Relaxed crystal structures

CuNb4Se8 (C2/m), relaxed in r2SCAN+rVV10:
{"group": "C2/m", "cell": {"a": 26.078, "b": 3.489, "c": 6.029, "beta": 103.06}, "sites": [["Cu", "2a", 0, 0, 0], ["Nb", "4i", 0.1253, 0, 0.1133], ["Nb", "4i", 0.3746, 0, 0.3593], ["Se", "4i", 0.0582, 0, 0.7192], ["Se", "4i", 0.1919, 0, 0.8586], ["Se", "4i", 0.3114, 0, 0.6422], ["Se", "4i", 0.4388, 0, 0.7638]]}

CuNbSe2 (P63mc), relaxed in r2SCAN+rVV10:
{"group": "P6_3mc", "cell": {"a": 3.488, "c": 14.215}, "sites": [["Nb", "2a", 0, 0, 0.25], ["Cu", "2b", "1/3", "2/3", 0.4733], ["Se", "2b", "1/3", "2/3", 0.6352], ["Se", "2b", "1/3", "2/3", 0.8719]]}

CuNbSe2 (Pnnm), relaxed in r2SCAN+rVV10:
{"group": "Pnnm", "cell": {"a": 6.119, "b": 13.698, "c": 3.54}, "sites": [["Cu", "4g", 0.1859, 0.0398, 0], ["Nb", "4g", 0.1808, 0.2476, 0], ["Se", "4g", 0.8347, 0.1307, 0], ["Se", "4g", 0.8621, 0.3728, 0]]}

CuNbSe2 (Pnma), no spin, relaxed in r2SCAN+rVV10:
{"group": "Pnma", "cell": {"a": 13.828, "b": 3.54, "c": 6.128}, "sites": [["Cu", "4c", 0.0412, 0.25, 0.1147], ["Nb", "4c", 0.2475, 0.25, 0.0917], ["Se", "4c", 0.8701, 0.25, 0.0879], ["Se", "4c", 0.6308, 0.25, 0.0586]]}

CuTaSe2 (Pnnm), relaxed in r2SCAN+rVV10:
{"group": "Pnnm", "cell": {"a": 6.087, "b": 13.708, "c": 3.519}, "sites": [["Cu", "4g", 0.1864, 0.0394, 0], ["Ta", "4g", 0.1816, 0.2474, 0], ["Se", "4g", 0.8347, 0.1312, 0], ["Se", "4g", 0.8635, 0.3723, 0]]}

CuNbSe2 (Pbca), relaxed in r2SCAN+rVV10:
{"group": "Pbca", "cell": {"a": 7.075, "b": 6.12, "c": 13.69}, "sites": [["Cu", "8c", 0.133, 0.901, 0.0399], ["Nb", "8c", 0.1268, 0.9063, 0.2472], ["Se", "8c", 0.8667, 0.0804, 0.1309], ["Se", "8c", 0.8891, 0.0639, 0.3732]]}

Cu2Nb2Se3S (P212121), relaxed in r2SCAN+rVV10:
{"group": "P2_12_12_1", "cell": {"a": 6.968, "b": 6.034, "c": 13.678}, "sites": [["Cu", "4a", 0.1322, 0.877, 0.0409], ["Cu", "4a", 0.8507, 0.0701, 0.9568], ["Nb", "4a", 0.1227, 0.9132, 0.2486], ["Nb", "4a", 0.8719, 0.0812, 0.7521], ["Se", "4a", 0.8669, 0.0875, 0.1269], ["Se", "4a", 0.1348, 0.9082, 0.8703], ["S", "4a", 0.8843, 0.0761, 0.3618], ["Se", "4a", 0.1159, 0.9258, 0.6254]]}

Cu2Nb2Se3S (P21/c), no spin, relaxed in r2SCAN+rVV10:
{"group": "P2_1/c", "cell": {"a": 13.467, "b": 7.006, "c": 6.058, "beta": 90.3}, "sites": [["Cu", "4e", 0.031, 0.1354, 0.8972], ["Cu", "4e", 0.5388, 0.3655, 0.1005], ["Nb", "4e", 0.2416, 0.1247, 0.9048], ["Nb", "4e", 0.753, 0.3678, 0.1013], ["S", "4e", 0.1325, 0.8704, 0.072], ["Se", "4e", 0.3722, 0.8904, 0.0609], ["Se", "4e", 0.6349, 0.6307, 0.9228], ["Se", "4e", 0.8806, 0.6068, 0.941]]}

Cu2Nb2Se3S (P21/m), relaxed in r2SCAN+rVV10:
{"group": "P2_1/m", "cell": {"a": 5.963, "b": 3.427, "c": 15.33, "beta": 89.14}, "sites": [["Cu", "2e", 0.3241, 0.25, 0.007], ["Cu", "2e", 0.1697, 0.25, 0.5003], ["Nb", "2e", 0.5978, 0.25, 0.2476], ["Nb", "2e", 0.895, 0.25, 0.7568], ["S", "2e", 0.2783, 0.25, 0.1466], ["Se", "2e", 0.2574, 0.25, 0.3544], ["Se", "2e", 0.2297, 0.25, 0.647], ["Se", "2e", 0.2346, 0.25, 0.8626]]}

Cu2Nb2Se3S (P21/c), relaxed in r2SCAN+rVV10:
{"group": "P2_1/c", "cell": {"a": 6.965, "b": 6.032, "c": 13.679, "beta": 89.63}, "sites": [["Cu", "4e", 0.1286, 0.8781, 0.0422], ["Cu", "4e", 0.3496, 0.4281, 0.0421], ["Nb", "4e", 0.123, 0.9136, 0.2478], ["Nb", "4e", 0.3726, 0.4174, 0.2486], ["Se", "4e", 0.8684, 0.0906, 0.1273], ["Se", "4e", 0.6368, 0.5881, 0.1292], ["S", "4e", 0.883, 0.0749, 0.3617], ["Se", "4e", 0.615, 0.5739, 0.3748]]}
